Relaxed crystal structures

Ge4Te3Se (P-1), relaxed in r2SCAN+D4:
{"group": "P-1", "cell": {"a": 6.214, "b": 6.212, "c": 12.258, "alpha": 101.59, "beta": 102.68, "gamma": 98.94}, "sites": [["Ge", "2i", 0.1515, 0.239, 0.1398], ["Ge", "2i", 0.2566, 0.6468, 0.6216], ["Ge", "2i", 0.2677, 0.8787, 0.3783], ["Ge", "2i", 0.3622, 0.2629, 0.8725], ["Se", "2i", 0.3146, 0.2867, 0.3545], ["Te", "2i", 0.1942, 0.2045, 0.6407], ["Te", "2i", 0.2011, 0.6905, 0.1469], ["Te", "2i", 0.2926, 0.807, 0.8524]]}

Si4TeS3 (P-1), relaxed in r2SCAN+D4:
{"group": "P-1", "cell": {"a": 5.901, "b": 5.905, "c": 10.486, "alpha": 91.26, "beta": 100.03, "gamma": 107.58}, "sites": [["Si", "2i", 0.1136, 0.1869, 0.1096], ["Si", "2i", 0.2562, 0.758, 0.6389], ["Si", "2i", 0.1898, 0.6847, 0.3604], ["Si", "2i", 0.3889, 0.3059, 0.8952], ["Te", "2i", 0.2852, 0.146, 0.3666], ["S", "2i", 0.2144, 0.3757, 0.6819], ["S", "2i", 0.2212, 0.6008, 0.1425], ["S", "2i", 0.2831, 0.897, 0.8559]]}

Ge4TeS3 (P-1), relaxed in r2SCAN+D4:
{"group": "P-1", "cell": {"a": 5.95, "b": 5.95, "c": 11.434, "alpha": 101.5, "beta": 100.95, "gamma": 102.27}, "sites": [["Ge", "2i", 0.1006, 0.2494, 0.1081], ["Ge", "2i", 0.2413, 0.6345, 0.6412], ["Ge", "2i", 0.2246, 0.829, 0.3587], ["Ge", "2i", 0.3843, 0.2527, 0.8833], ["Te", "2i", 0.289, 0.2912, 0.3528], ["S", "2i", 0.1964, 0.238, 0.6698], ["S", "2i", 0.2088, 0.6845, 0.1436], ["S", "2i", 0.3006, 0.8215, 0.8567]]}

Si4SeS3 (P-1), relaxed in r2SCAN+D4:
{"group": "P-1", "cell": {"a": 5.752, "b": 5.754, "c": 10.771, "alpha": 100.52, "beta": 100.23, "gamma": 108.67}, "sites": [["Si", "2i", 0.1418, 0.2226, 0.1143], ["Si", "2i", 0.2111, 0.651, 0.6268], ["Si", "2i", 0.2679, 0.8323, 0.3719], ["Si", "2i", 0.3542, 0.2798, 0.8819], ["Se", "2i", 0.342, 0.2523, 0.3468], ["S", "2i", 0.1542, 0.2624, 0.6624], ["S", "2i", 0.2512, 0.6524, 0.1523], ["S", "2i", 0.2503, 0.8521, 0.8477]]}

GeSe (Cmcm), relaxed in r2SCAN+D4:
{"group": "Cmcm", "cell": {"a": 4.019, "b": 11.351, "c": 4.034}, "sites": [["Ge", "4c", 0, 0.141, 0.25], ["Se", "4c", 0, 0.3599, 0.25]]}

SiS (Cmcm), relaxed in r2SCAN+D4:
{"group": "Cmcm", "cell": {"a": 3.792, "b": 10.448, "c": 3.736}, "sites": [["Si", "4c", 0, 0.1364, 0.25], ["S", "4c", 0, 0.3514, 0.25]]}
